Relaxed surfaces of RbZn2Sb2 (I4/mmm)

Miller indices refer to the conventional cell with roughly a = 4.1 Å, c = 16.8 Å. A slab's termination, or an adsorbate's site, needn't be the most stable one. Unless it was free, the lattice is the bulk crystal's, which may come from another functional.

A (001) slab (4 Rb, 8 Sb and 8 Zn atoms), relaxed in r2SCAN:
20
Lattice="5.8774 0 0 0 5.8774 0 0 0 32.6674" pbc="T T F"
Rb 0 0 8.45
Sb 2.939 0 10.406
Sb 0 2.939 10.406
Zn 1.468 1.468 12.149
Zn 4.409 1.468 12.149
Zn 1.468 4.409 12.149
Zn 4.409 4.409 12.149
Sb 0 0 13.901
Sb 2.939 2.939 13.896
Rb 2.939 0 16.334
Rb 0 2.939 16.334
Sb 0 0 18.771
Sb 2.939 2.939 18.766
Zn 1.47 1.47 20.519
Zn 4.407 1.47 20.519
Zn 1.47 4.407 20.519
Zn 4.407 4.407 20.519
Sb 2.939 0 22.262
Sb 0 2.939 22.262
Rb 2.939 2.939 24.217

A (001) slab (2 Rb, 4 Sb and 4 Zn atoms), relaxed in r2SCAN with the first 4 atoms held:
10
Lattice="4.1559 0 0 0 4.1559 0 0 0 30.2215" pbc="T T F"
Zn 2.078 0 12.142
Zn 0 2.078 12.142
Sb 0 0 13.888
Rb 2.078 2.078 16.334
Rb 0 0 8.53
Sb 2.078 2.078 10.424
Sb 0 0 18.732
Zn 2.078 0 20.51
Zn 0 2.078 20.51
Sb 2.078 2.078 22.324

A (103) slab (5 Rb, 10 Sb and 10 Zn atoms), relaxed in r2SCAN:
25
Lattice="4.1559 0 0 -2.078 10.4474 0 0 0 30.9075" pbc="T T F"
Zn 2.078 3.371 8.363
Sb 2.078 0.756 8.597
Sb 0 4.848 8.798
Rb 2.078 8.077 8.802
Zn 0 2.223 9.726
Zn 2.078 0.805 11.293
Rb 2.078 5.308 11.989
Sb 0 8.558 12.012
Sb 0 2.161 12.46
Zn 2.078 9.994 12.966
Zn 0 8.896 14.673
Sb 0 6.217 15.192
Rb 2.078 3.008 15.454
Sb 2.078 10.246 15.715
Zn 2.078 7.568 16.234
Zn 0 6.469 17.942
Sb 0 3.855 18.447
Rb 2.078 0.708 18.918
Sb 2.078 7.906 18.895
Zn 2.078 5.211 19.614
Zn 0 3.792 21.182
Sb 0 1.168 22.109
Rb 0 8.386 22.106
Sb 2.078 5.259 22.31
Zn 2.078 2.645 22.544

A (105) slab (12 Rb, 24 Sb and 24 Zn atoms), relaxed in r2SCAN:
60
Lattice="8.3119 0 0 -2.078 13.3505 0 0 0 31.5588" pbc="T T F"
Rb 0.002 0.599 8.111
Sb 2.186 3.347 8.509
Sb 6.126 3.343 8.512
Zn 2.086 5.894 9.059
Zn 6.226 5.89 9.058
Zn 0 4.37 9.922
Sb -0.002 7.173 9.889
Sb 4.158 7.216 9.872
Zn 4.156 4.447 10.081
Rb 2.071 10.182 10.596
Rb 6.242 10.129 10.763
Zn 2.089 2.628 11.111
Zn 6.223 2.63 11.115
Sb 0.011 13.22 11.099
Sb 4.145 13.219 11.1
Zn 0 0.963 12.448
Zn 4.156 0.966 12.451
Sb 0.001 3.627 12.601
Sb 4.155 3.614 12.666
Rb 2.083 6.77 13.065
Rb 6.229 6.754 13.08
Zn -0.004 12.676 13.742
Zn 4.159 12.689 13.746
Sb 0.013 9.919 13.819
Sb 4.142 9.935 13.802
Sb 0.003 0.437 15.141
Sb 4.152 0.433 15.143
Zn 2.079 11.096 15.089
Zn 6.233 11.087 15.068
Rb 6.25 3.641 15.78
Rb 2.062 3.654 15.779
Sb -0.003 6.858 16.418
Sb 4.159 6.862 16.416
Zn 4.155 9.549 16.469
Zn 0.001 9.559 16.491
Sb 6.221 10.727 17.74
Zn 2.075 7.957 17.812
Zn 6.238 7.97 17.817
Sb 2.091 10.71 17.756
Rb 2.083 0.541 18.478
Rb 6.229 0.525 18.494
Sb 4.157 3.681 18.893
Sb -0.001 3.668 18.958
Zn 0 6.332 19.111
Zn 4.156 6.329 19.108
Zn 2.089 4.666 20.443
Zn 6.223 4.668 20.448
Sb 2.089 7.427 20.458
Sb 6.223 7.426 20.46
Rb -0.008 10.517 20.795
Rb 4.162 10.463 20.963
Zn 4.156 2.848 21.477
Zn 0 2.925 21.636
Sb 0.002 0.122 21.67
Sb 4.154 0.079 21.687
Zn 2.086 1.405 22.501
Zn 6.226 1.401 22.5
Sb 6.126 3.948 23.05
Sb 2.186 3.952 23.047
Rb -0.002 6.696 23.448
